Relaxed surfaces of CuHf2Sc5Ta8O32 (P2)

Miller indices refer to the conventional cell with roughly a = 9.6 Å, b = 5.7 Å, c = 10.2 Å, beta = 91.3°. A slab's termination, or an adsorbate's site, needn't be the most stable one. Unless it was free, the lattice is the bulk crystal's, which may come from another functional.

A (21-2) slab (4 Cu, 8 Hf, 128 O, 20 Sc and 32 Ta atoms), relaxed in r2SCAN with the first 80 atoms held:
192
Lattice="13.9006 0 0 -6.5092 13.4433 0 0 0 26.4849" pbc="T T F"
O 7.149 4.654 10.99
O -3.081 11.442 10.98
O 3.892 11.446 10.97
O 0.208 4.685 11.091
Sc -1.797 4.78 11.421
Ta -0.206 1.391 11.453
Ta 6.715 1.353 11.513
Sc 5.109 4.793 11.467
Ta -3.462 8.138 11.514
Ta 3.462 8.141 11.509
Sc -5.109 11.466 11.544
O 6.752 10.978 11.63
O -0.208 11.082 11.614
Sc 1.797 11.42 11.552
O 3.081 4.277 11.694
O 10.009 4.269 11.703
O 5.279 2.611 11.796
O 12.226 2.591 11.8
O 8.966 9.317 11.777
O 2.173 9.396 11.787
Cu 0 8.78 11.909
Sc 6.95 8.802 11.923
Ta 5.363 12.202 11.935
Hf 10.205 2.146 11.964
Hf 3.255 2.165 11.976
Ta 1.587 5.498 11.966
Ta 8.538 5.469 11.953
Ta -1.587 12.226 11.955
O 8.184 2.196 12.435
O 4.934 8.899 12.45
O 1.23 2.201 12.455
O -2.173 8.943 12.516
O 10.461 0.239 12.688
O 3.483 0.265 12.717
O 0.271 6.862 12.738
O 7.19 6.886 12.692
O 6.238 0.079 12.837
O 13.22 0.048 12.879
O 9.949 6.8 12.947
O 3.026 6.837 12.958
O 5.312 4.978 13.527
O -1.595 4.946 13.551
O -4.885 11.632 13.593
O 2.141 11.645 13.591
O -2.141 11.557 13.734
O 4.885 11.552 13.721
O 1.197 4.802 13.812
O 8.104 4.808 13.773
O 3.428 2.847 13.994
O 10.401 2.851 13.983
O 7.149 9.502 14.004
O 0.208 9.534 14.105
Sc -1.797 9.628 14.435
Ta -0.206 6.239 14.466
Ta 6.715 6.202 14.526
Sc 5.109 9.641 14.48
Ta -3.462 12.986 14.527
Ta 3.462 12.989 14.522
O -0.639 2.383 14.644
O 6.301 2.488 14.627
Sc 8.306 2.825 14.566
Sc 1.4 2.871 14.557
O -3.892 9.117 14.716
O 3.081 9.125 14.708
O 1.575 0.722 14.79
O 8.683 0.801 14.801
O -1.675 7.439 14.814
O 5.279 7.46 14.809
Cu 6.509 0.185 14.923
Sc 13.459 0.208 14.937
Ta 11.872 3.607 14.948
Ta 4.922 3.631 14.969
Hf 3.255 7.014 14.99
Hf 10.205 6.994 14.978
Ta 1.587 10.347 14.979
Ta 8.538 10.317 14.967
O 8.184 7.045 15.449
O 4.336 0.348 15.53
O 11.444 0.304 15.464
O 1.23 7.049 15.469
O 2.065 1.884 7.635
O 5.734 8.725 7.62
O 4.726 1.901 7.718
O 8.883 1.956 7.657
O -1.271 8.764 7.668
O 11.576 1.859 7.751
O 1.466 8.557 7.835
O 8.42 8.587 7.758
O 3.806 6.654 7.928
O 0.508 13.26 7.922
O 7.461 13.267 7.913
O -3.15 6.591 7.976
O 2.241 4.518 8.29
Sc 5.102 0.032 8.474
Sc 12.047 0.041 8.463
Ta 3.473 3.048 8.536
O 8.926 4.481 8.472
O 6.728 6.09 8.473
O -0.213 6.186 8.489
Sc 1.832 6.582 8.491
Sc 8.837 6.634 8.504
Ta 7.186 9.725 8.525
O 5.67 11.211 8.532
O -3.477 12.81 8.509
O 3.476 12.827 8.502
Ta 10.412 3.078 8.563
Ta 0.212 9.675 8.616
O -1.273 11.238 8.594
Ta 1.469 0.576 8.803
Ta 8.409 0.584 8.807
Ta -1.676 7.279 8.839
Ta 5.244 7.29 8.799
Sc 6.98 4.009 9.005
Hf -3.172 10.799 9.082
Hf 3.734 10.805 9.076
Cu 0.53 3.979 9.163
O 8.63 10.822 9.35
O 4.918 4.051 9.405
O 1.7 10.828 9.379
O 11.635 4.08 9.51
O 0.214 2.004 9.691
O 7.119 2.037 9.676
O -3.068 8.868 9.716
O 3.956 8.864 9.697
O 6.739 8.638 9.949
O 2.981 1.936 10.001
O 9.911 1.918 9.993
O -0.263 8.614 10.011
O 5.243 0.13 10.51
O 12.24 0.099 10.527
O 8.986 6.771 10.55
O 2.128 6.775 10.55
O -2.157 6.7 10.731
O 4.874 6.695 10.692
O 1.557 13.39 10.747
O -5.378 13.362 10.76
O 10.485 5.109 15.711
O 7.235 11.767 15.717
O 6.249 4.941 15.818
O 3.508 5.16 15.789
O 0.339 11.727 15.775
O -0.634 4.891 15.907
O -3.896 11.637 15.974
O 3.101 11.672 15.988
O -1.559 9.826 16.45
O 1.652 3.085 16.506
O 5.35 9.885 16.472
O 8.574 3.125 16.569
O 4.403 2.949 16.746
O 11.421 2.923 16.712
O 1.258 9.644 16.829
O 8.118 9.671 16.795
O -3.487 7.741 17.01
O -0.203 0.885 17.052
O 6.808 0.928 17.063
O 3.417 7.723 17.069
Sc 4.845 1.009 17.37
Sc 11.668 1.024 17.407
Sc 8.2 7.546 17.474
Sc 1.299 7.662 17.469
Ta -0.05 11.143 17.624
Ta 3.194 4.445 17.718
Ta 10.056 4.437 17.67
Ta 6.881 11.149 17.659
Ta -2.036 8.717 17.848
Ta 1.239 1.956 17.911
Sc -0.432 4.963 17.942
O -0.652 7.256 17.882
O 6.274 7.501 17.916
Ta 4.881 8.75 17.868
Hf -3.642 11.838 17.937
O 5.335 12.369 17.949
O 2.691 0.483 18.013
O 9.674 0.474 18.033
Ta 8.208 1.889 17.992
O 1.633 5.633 17.991
Hf 3.301 11.802 17.962
O -1.596 12.331 17.956
O 8.802 5.755 18.051
O -2.317 5.097 18.469
O -5.573 11.882 18.544
O 1.367 11.897 18.539
O -0.052 3.047 18.695
O 4.544 5.103 18.702
O -3.242 9.971 18.658
O 3.655 9.992 18.735
O 2.627 3.028 18.85
O 9.656 3.031 18.844
O -0.582 9.75 18.801
O 6.272 9.902 18.872
Cu 5.879 3.87 19.031
O 7.006 2.46 19.251

A (210) slab (3 Cu, 6 Hf, 96 O, 15 Sc and 24 Ta atoms), relaxed in r2SCAN with the first 64 atoms held:
144
Lattice="10.2467 0 0 0.2195 14.9346 0 0 0 25.3076" pbc="T T F"
O 5.912 1.238 10.422
O 0.865 1.325 10.367
O 4.254 4.847 10.4
O 9.391 4.942 10.44
O 0.922 8.702 10.429
O 6.058 8.695 10.359
O 9.473 12.279 10.448
O 4.404 12.374 10.425
O 3.517 2.589 11.226
O 8.644 2.631 11.18
O 1.839 6.231 11.248
O 6.962 6.221 11.224
O 3.691 10.06 11.208
O 7.06 13.682 11.244
O 8.756 10.031 11.278
O 2.084 13.689 11.336
Sc 7.775 0.758 11.435
Ta 7.884 11.95 11.433
Sc 2.472 0.732 11.466
Ta 2.582 4.462 11.457
Ta 7.747 4.506 11.489
Sc 7.759 8.22 11.494
Sc 2.708 8.257 11.451
Ta 2.719 11.988 11.471
O 0.993 3.547 11.948
O 6.062 3.54 12.045
O 6.213 10.973 11.991
O 4.408 7.218 12.11
O 9.544 7.288 12.106
O 1.076 11.028 12.078
O 4.555 14.749 12.11
O 9.601 14.71 12.205
O 3.407 4.569 13.197
O 8.382 4.66 13.188
O 3.504 12.017 13.206
O 8.627 12.042 13.212
O 6.729 0.835 13.306
O 1.71 8.35 13.272
O 6.776 8.286 13.312
O 1.603 0.797 13.355
Cu 10.247 3.539 13.806
Ta 5.142 7.335 13.833
Sc 5.233 11.026 13.823
Hf 5.123 3.618 13.873
Ta 10.335 7.331 13.886
Hf 10.356 11.103 13.888
Ta 5.324 14.777 13.863
Ta 10.378 14.829 13.85
O 0.865 5.689 14.047
O 6.058 13.059 14.039
O 9.254 1.709 14.128
O 4.185 1.803 14.105
O 5.912 5.603 14.102
O 4.254 9.211 14.08
O 9.391 9.307 14.12
O 0.922 13.067 14.109
O 6.84 3.112 14.924
O 3.517 6.954 14.906
O 8.644 6.995 14.86
O 1.839 10.596 14.928
O 6.962 10.586 14.904
O 3.691 14.424 14.888
O 1.865 3.119 15.016
O 8.756 14.396 14.958
O 7.592 1.538 7.162
O 2.341 1.576 7.19
O 2.992 5.579 7.197
O 8.124 5.584 7.233
O 2.538 9.008 7.158
O 7.658 9.005 7.154
O 2.967 13.021 7.296
O 8.256 12.967 7.254
Sc 2.707 3.53 7.784
Sc 7.896 3.528 7.81
Sc 2.846 11.032 7.827
Sc 8.001 11.019 7.8
Ta 2.55 7.275 7.892
Ta 7.632 7.275 7.904
Ta 7.863 14.735 7.91
Ta 2.465 14.76 7.938
O 5.913 6.876 8.329
O 0.742 14.469 8.269
O 4.454 2.938 8.43
O 9.644 3.064 8.431
O 0.816 6.877 8.375
O 4.607 10.493 8.449
O 6.106 14.329 8.364
O 9.744 10.404 8.461
O 3.294 0.078 9.547
O 1.762 3.94 9.537
O 3.421 7.556 9.525
O 8.56 7.568 9.541
O 8.369 0.133 9.551
O 6.839 3.854 9.559
O 1.875 11.293 9.628
O 7.012 11.331 9.574
Ta 5.15 2.983 10.136
Ta 0.083 2.971 10.181
Sc 5.2 6.669 10.192
Hf 10.336 6.734 10.244
Ta 5.315 10.417 10.173
Ta 10.391 10.472 10.182
Cu 10.446 14.095 10.152
Hf 5.307 14.216 10.188
Ta 2.509 1.411 15.143
Ta 7.636 1.378 15.085
Sc 7.859 5.084 15.127
Sc 7.799 12.554 15.131
Sc 2.471 5.129 15.169
Ta 2.55 8.801 15.157
Ta 7.756 8.866 15.199
Sc 2.732 12.598 15.16
O 0.973 7.905 15.621
O 5.928 0.475 15.733
O 5.984 7.974 15.733
O 0.794 0.545 15.792
O 4.357 4.291 15.787
O 4.529 11.746 15.828
O 9.571 11.712 15.789
O 9.51 4.245 15.945
O 3.43 8.843 16.849
O 3.203 1.337 16.882
O 8.255 1.47 16.885
O 6.909 4.956 16.918
O 8.147 8.781 16.978
O 7.11 12.445 17.01
O 1.951 12.594 16.971
O 1.844 5.108 17.065
Ta 5.227 4.609 17.425
Sc 4.941 0.829 17.507
Hf 10.034 0.975 17.454
Ta 0.176 4.472 17.54
Hf 5.157 8.339 17.501
Ta 5.4 12.049 17.452
Ta 10.422 12.38 17.45
Cu 8.87 7.328 17.841
O 5.255 2.874 18.132
O 4.88 6.414 18.113
O 4.934 13.757 18.095
O 5.432 10.26 18.189
O 10.003 14.127 18.191
O 0.296 2.697 18.293
O 9.567 5.768 18.486
O 10.349 11.182 18.693

A (21-2) slab (6 Cu, 12 Hf, 192 O, 30 Sc and 48 Ta atoms), relaxed in r2SCAN with the first 96 atoms held:
288
Lattice="13.9006 0 0 -6.5092 13.4433 0 0 0 32.5121" pbc="T T F"
O 5.312 4.978 13.527
O -1.595 4.946 13.551
O -4.885 11.632 13.593
O 2.141 11.645 13.591
O -2.141 11.557 13.734
O 4.885 11.552 13.721
O 1.197 4.802 13.812
O 8.104 4.808 13.773
O 3.428 2.847 13.994
O 10.401 2.851 13.983
O 7.149 9.502 14.004
O 0.208 9.534 14.105
Sc -1.797 9.628 14.435
Ta -0.206 6.239 14.466
Ta 6.715 6.202 14.526
Sc 5.109 9.641 14.48
Ta -3.462 12.986 14.527
Ta 3.462 12.989 14.522
O -0.639 2.383 14.644
O 6.301 2.488 14.627
Sc 8.306 2.825 14.566
Sc 1.4 2.871 14.557
O -3.892 9.117 14.716
O 3.081 9.125 14.708
O 1.575 0.722 14.79
O 8.683 0.801 14.801
O -1.675 7.439 14.814
O 5.279 7.46 14.809
Cu 6.509 0.185 14.923
Sc 13.459 0.208 14.937
Ta 11.872 3.607 14.948
Ta 4.922 3.631 14.969
Hf 3.255 7.014 14.99
Hf 10.205 6.994 14.978
Ta 1.587 10.347 14.979
Ta 8.538 10.317 14.967
O 8.184 7.045 15.449
O 4.336 0.348 15.53
O 11.444 0.304 15.464
O 1.23 7.049 15.469
O 3.483 5.113 15.73
O 10.461 5.087 15.702
O 7.19 11.735 15.705
O 0.271 11.711 15.751
O -0.681 4.897 15.892
O 6.238 4.927 15.85
O -3.952 11.648 15.96
O 3.026 11.685 15.971
O 5.312 9.827 16.541
O 1.624 3.037 16.606
O 8.65 3.051 16.605
O -1.595 9.795 16.564
O 4.368 2.962 16.748
O 11.394 2.957 16.735
O 1.197 9.65 16.825
O 8.104 9.657 16.786
O -0.243 0.908 17.018
O -3.499 7.7 16.997
O 3.428 7.696 17.008
O 6.718 0.939 17.119
Sc 4.712 1.034 17.449
Sc 11.618 1.046 17.494
Ta 3.047 4.392 17.541
Ta 9.971 4.395 17.536
Ta -0.206 11.088 17.48
Ta 6.715 11.05 17.54
O 6.301 7.336 17.641
Sc 1.4 7.72 17.571
Sc 8.306 7.674 17.579
O 2.617 0.523 17.73
O 9.59 0.53 17.721
O -0.639 7.232 17.657
O 1.575 5.571 17.804
O 8.683 5.65 17.815
O -1.675 12.288 17.827
O 5.279 12.308 17.823
Cu 6.509 5.034 17.937
Ta 1.147 1.722 17.98
Ta 8.096 1.752 17.993
Sc -0.441 5.056 17.951
Ta -2.029 8.456 17.962
Ta 4.922 8.48 17.983
Hf -3.696 11.843 17.991
Hf 3.255 11.863 18.003
O -2.457 5.152 18.477
O 4.336 5.197 18.543
O -5.717 11.893 18.463
O 1.23 11.898 18.483
O -0.201 3.14 18.719
O -3.44 9.936 18.715
O 3.483 9.962 18.744
O 6.78 3.116 18.765
O -0.681 9.745 18.906
O 6.238 9.776 18.864
O 2.558 3.053 18.974
O 9.536 3.09 18.985
O 2.129 1.894 7.62
O 5.797 8.739 7.621
O 4.786 1.918 7.747
O 8.915 1.959 7.651
O -1.22 8.787 7.689
O 11.603 1.859 7.768
O 8.462 8.592 7.807
O 3.851 6.678 7.906
O 1.503 8.573 7.877
O -6.387 13.283 7.891
O 0.554 13.271 7.924
O -3.104 6.613 7.969
O 2.302 4.53 8.27
Sc 5.151 0.042 8.486
Sc 12.099 0.037 8.461
O 8.962 4.486 8.452
O 6.769 6.105 8.461
O -0.17 6.209 8.48
Sc 1.877 6.596 8.478
Sc 8.88 6.644 8.498
O 5.72 11.219 8.539
O -3.423 12.821 8.48
O 3.518 12.84 8.482
Ta 3.513 3.051 8.554
Ta 10.428 3.07 8.571
Ta 7.227 9.732 8.577
O -1.216 11.253 8.613
Ta 0.251 9.688 8.67
Ta 1.53 0.579 8.776
Ta 8.463 0.584 8.801
Ta -1.631 7.299 8.833
Ta 5.288 7.312 8.779
Sc 7.014 4.033 8.992
Hf -3.118 10.818 9.097
Hf 3.787 10.826 9.098
Cu 0.618 4.006 9.155
O 4.952 4.078 9.411
O -5.227 10.852 9.357
O 1.736 10.862 9.391
O 11.655 4.114 9.477
O 0.264 2.035 9.646
O 7.159 2.048 9.68
O -3.037 8.871 9.71
O 3.994 8.867 9.678
O 3.017 1.94 10.018
O 9.927 1.94 10.018
O 6.761 8.654 9.996
O -0.232 8.635 10.067
O 5.298 0.141 10.522
O 12.287 0.112 10.512
O 2.162 6.774 10.537
O 9.025 6.772 10.549
O -2.13 6.709 10.727
O 4.902 6.708 10.679
O -5.353 13.379 10.727
O 1.586 13.403 10.748
O 7.186 4.653 10.946
O -3.042 11.457 10.961
O 3.938 11.471 10.95
O 0.23 4.676 11.052
Sc -1.799 4.784 11.34
Ta -0.148 1.411 11.384
Sc 5.1 4.828 11.423
Ta 6.775 1.365 11.485
Ta -3.418 8.132 11.49
Ta 3.507 8.133 11.478
Sc 1.786 11.437 11.511
Sc -5.113 11.476 11.504
O 6.764 10.987 11.61
O -0.203 11.058 11.606
O 3.083 4.278 11.667
O 10.013 4.268 11.706
O 5.309 2.608 11.803
O 12.252 2.575 11.783
O 8.992 9.329 11.774
O 2.196 9.393 11.762
Hf 10.245 2.15 12.016
Hf 3.303 2.175 12.018
Ta 1.598 5.525 11.963
Ta 8.573 5.484 11.959
Sc 6.991 8.793 12.015
Ta 5.431 12.246 11.982
Ta -1.519 12.269 12.004
Cu 0.049 8.82 12.062
O 1.247 2.204 12.435
O 8.202 2.21 12.451
O 4.948 8.91 12.462
O -2.142 8.951 12.515
O 10.471 0.234 12.689
O 3.481 0.259 12.713
O 0.281 6.886 12.729
O 7.188 6.875 12.686
O 6.268 0.072 12.875
O 13.244 0.052 12.862
O 9.942 6.799 12.948
O 3.038 6.832 12.95
O 11.788 1.245 19.541
O 4.912 1.199 19.576
O 1.624 7.881 19.638
O 8.65 7.907 19.623
O 0.708 1.054 19.795
O 7.721 1.07 19.84
O -2.503 7.813 19.753
O 4.369 7.807 19.754
O -0.266 5.74 20.028
O -3.523 12.526 20.01
O 3.417 12.545 20.006
O 6.71 5.754 20.068
Sc -2.336 5.883 20.436
Sc 4.69 5.881 20.402
Ta -0.725 2.41 20.543
Ta 6.26 2.465 20.48
Ta -3.952 9.236 20.531
Ta 3.026 9.22 20.528
Sc 1.371 12.579 20.5
O 6.255 12.142 20.642
Sc -5.645 12.545 20.618
O 2.594 5.364 20.738
O -0.666 12.072 20.663
O 9.564 5.366 20.751
O 1.583 10.415 20.834
O 4.824 3.685 20.854
O 11.769 3.709 20.88
O 8.659 10.483 20.854
Ta 1.106 6.537 21.025
Ta 8.032 6.6 21.013
Sc -0.423 9.896 21.007
Ta -2.077 13.288 21.001
Ta 4.895 13.323 21.046
Hf 2.807 3.217 21.054
Hf 9.763 3.233 21.055
Cu 6.549 9.94 21.055
O 0.758 3.266 21.512
O 7.703 3.281 21.543
O -2.482 9.989 21.544
O 4.348 9.995 21.56
O 3.066 1.329 21.748
O 12.758 1.144 21.849
O 10.02 1.384 21.839
O -0.169 8.005 21.765
O 6.801 7.966 21.791
O 5.842 1.13 21.933
O 2.588 7.874 22.002
O 9.569 7.922 22.012
O 4.932 6.049 22.452
O -2.057 6.127 22.468
O 1.643 12.762 22.488
O -5.355 12.805 22.623
O -2.51 12.601 22.749
O 0.7 5.896 22.838
O 7.723 5.883 22.848
O 4.381 12.616 22.787
O 2.996 3.953 23.037
O 9.896 3.941 23.099
O -0.23 10.547 23.081
O 6.776 10.615 23.146
Sc 4.79 10.655 23.391
Sc 0.761 3.766 23.513
Sc 7.783 3.899 23.499
Sc -2.268 10.692 23.45
Ta 2.637 0.668 23.727
Ta -0.551 7.39 23.692
Ta 6.418 7.374 23.652
Ta 9.668 0.674 23.77
O 5.829 3.491 23.916
O -1.163 3.722 23.936
Ta 4.453 4.952 23.855
Ta 11.367 4.997 23.86
Ta 1.217 11.64 23.889
Sc 6.054 1.207 23.968
O 8.12 1.863 24.041
Hf 9.773 8.039 23.98
Hf 2.827 8.065 23.957
O -2.09 8.601 23.999
O 4.875 8.554 23.994
O 2.661 10.16 24.015
O 1.382 1.982 24.109
O -4.259 10.152 24.091
Ta 8.186 11.568 24.057
O 4.169 1.335 24.505
O 0.901 8.11 24.58
O 7.837 8.125 24.561
O 3.236 6.194 24.663
O 10.124 6.22 24.73
O -0.075 12.732 24.676
O 11.03 1.305 24.753
O 5.89 5.986 24.827
O -1.16 6.127 24.891
O -4.249 12.706 24.896
O 2.59 12.692 24.875
Cu 12.374 0.09 25.1
O 7.019 12.151 25.339
